Relaxed structures: C2/c LaNbO4(110) on P4/nmm Ba2OTe(001)

3 cells of LaNbO4(110) on 4 of Ba2OTe(001), with [1-12] along [110]; the film is strained by +4.0% and −1.5% in the plane and −0.7% along its normal. The learned potential PET-MAD placed the film on the substrate, for up to three pairs of terminations. DFT then relaxed up to 6 Å on each side of the interface, with the rest of the substrate held and the rest of the film rigid, and the same atoms of each slab alone.

The strained slab of C2/c LaNbO4(110) alone (24 La, 24 Nb and 96 O atoms), relaxed in r2SCAN+rVV10:
144
Lattice="5.0417 5.0417 0 -10.0835 10.0835 0 0 0 32" pbc="T T F"
O -3.763 5.133 6.639
O 2.961 5.135 6.639
O -5.443 10.175 6.639
La -0.811 2.229 6.96
O 1.497 2.414 7.033
La -2.494 7.271 6.96
O -6.906 7.454 7.031
O -0.185 7.455 7.034
La -4.173 12.311 6.959
O 0.021 4.509 7.564
O -8.379 9.55 7.565
O -1.662 9.551 7.564
Nb 2.395 3.854 7.811
Nb -6.01 8.895 7.81
Nb 0.714 8.894 7.811
O -2.666 2.999 8.201
O -4.349 8.041 8.202
O -6.027 13.083 8.201
O -0.42 1.054 8.855
O -2.103 6.095 8.856
O -3.783 11.138 8.856
Nb -0.403 5.308 9.189
Nb -8.804 10.349 9.19
Nb -2.083 10.348 9.19
O 1.854 4.647 9.502
O -6.55 9.689 9.503
O 0.171 9.688 9.502
O -6.325 6.816 10.036
O 0.398 6.816 10.036
O -8.005 11.857 10.037
O -0.746 3.894 10.33
O -2.427 8.935 10.331
O -4.107 13.978 10.331
La -3.919 6.846 10.399
La 2.804 6.846 10.399
La -5.599 11.888 10.399
La 1.204 3.323 11.694
La -7.199 8.364 11.694
La -0.477 8.364 11.694
O -0.287 1.178 11.772
O -1.968 6.22 11.772
O -3.649 11.261 11.772
O -3.063 3.283 12.162
O -4.744 8.325 12.162
O -6.424 13.367 12.162
O -4.535 5.542 12.507
O 2.187 5.542 12.507
O -6.216 10.584 12.507
Nb -2.259 4.838 12.972
Nb 4.464 4.838 12.972
Nb -3.939 9.88 12.972
O -0.544 4.203 13.254
O -8.947 9.244 13.254
O -2.225 9.244 13.254
O 1.65 2.141 13.795
O -6.753 7.183 13.795
O -0.031 7.183 13.795
Nb -5.036 6.543 14.074
Nb 1.686 6.543 14.074
Nb -6.717 11.585 14.074
O -2.762 5.838 14.539
O 3.96 5.838 14.539
O -4.443 10.88 14.539
O -2.551 3.054 14.888
O -4.231 8.096 14.888
O -5.912 13.138 14.888
O 1.396 5.162 15.276
O -7.007 10.204 15.276
O -0.285 10.204 15.276
La -0.087 3.027 15.352
La -1.767 8.069 15.352
La -3.448 13.111 15.352
O 1.833 2.454 16.727
La -3.41 4.587 16.653
La 3.313 4.587 16.653
O -6.57 7.496 16.727
O 0.152 7.496 16.727
La -5.09 9.629 16.653
O -0.943 4.559 17.118
O -9.346 9.601 17.118
O -2.623 9.601 17.118
O -0.734 1.776 17.463
O -2.415 6.818 17.463
O -4.096 11.86 17.463
Nb -0.139 6.114 17.928
Nb -8.541 11.156 17.928
Nb -1.819 11.156 17.928
O -5.146 5.479 18.21
O 1.576 5.479 18.21
O -6.827 10.52 18.21
O -2.952 3.417 18.751
O -4.633 8.459 18.751
O -6.313 13.501 18.751
Nb -1.235 2.777 19.03
Nb -2.916 7.819 19.03
Nb -4.596 12.861 19.03
O 1.039 2.072 19.495
O -0.642 7.114 19.495
O -2.322 12.155 19.495
O -0.43 4.33 19.843
O -8.833 9.372 19.843
O -2.111 9.372 19.843
O -3.206 6.438 20.232
O 3.516 6.438 20.232
O -4.887 11.48 20.232
La 2.033 4.303 20.308
La -6.37 9.345 20.308
La 0.353 9.345 20.308
La 0.43 0.781 21.595
La -1.251 5.823 21.595
La -2.931 10.864 21.595
O -2.745 3.734 21.665
O -4.425 8.776 21.665
O -6.106 13.818 21.665
O -5.585 5.896 21.921
O 1.137 5.896 21.921
O -7.266 10.938 21.921
O 1.355 3.01 22.498
O -7.048 8.052 22.498
O -0.325 8.052 22.498
Nb -4.741 7.353 22.799
Nb 1.981 7.353 22.799
Nb -6.422 12.394 22.799
O -1.396 1.469 23.136
O -3.076 6.511 23.136
O -4.757 11.552 23.136
O -0.837 4.629 23.795
O -9.24 9.671 23.795
O -2.518 9.671 23.795
Nb 0.801 3.751 24.197
Nb -7.601 8.793 24.197
Nb -0.879 8.793 24.197
O -5.158 8.134 24.426
O 1.564 8.134 24.426
O -6.839 13.176 24.426
O -4.996 5.162 24.985
O 1.726 5.162 24.985
La -2.695 5.352 25.04
La 4.027 5.352 25.04
O -6.677 10.204 24.985
La -4.376 10.394 25.04
O 0.226 2.442 25.337
O -1.455 7.484 25.337
O -3.135 12.525 25.337
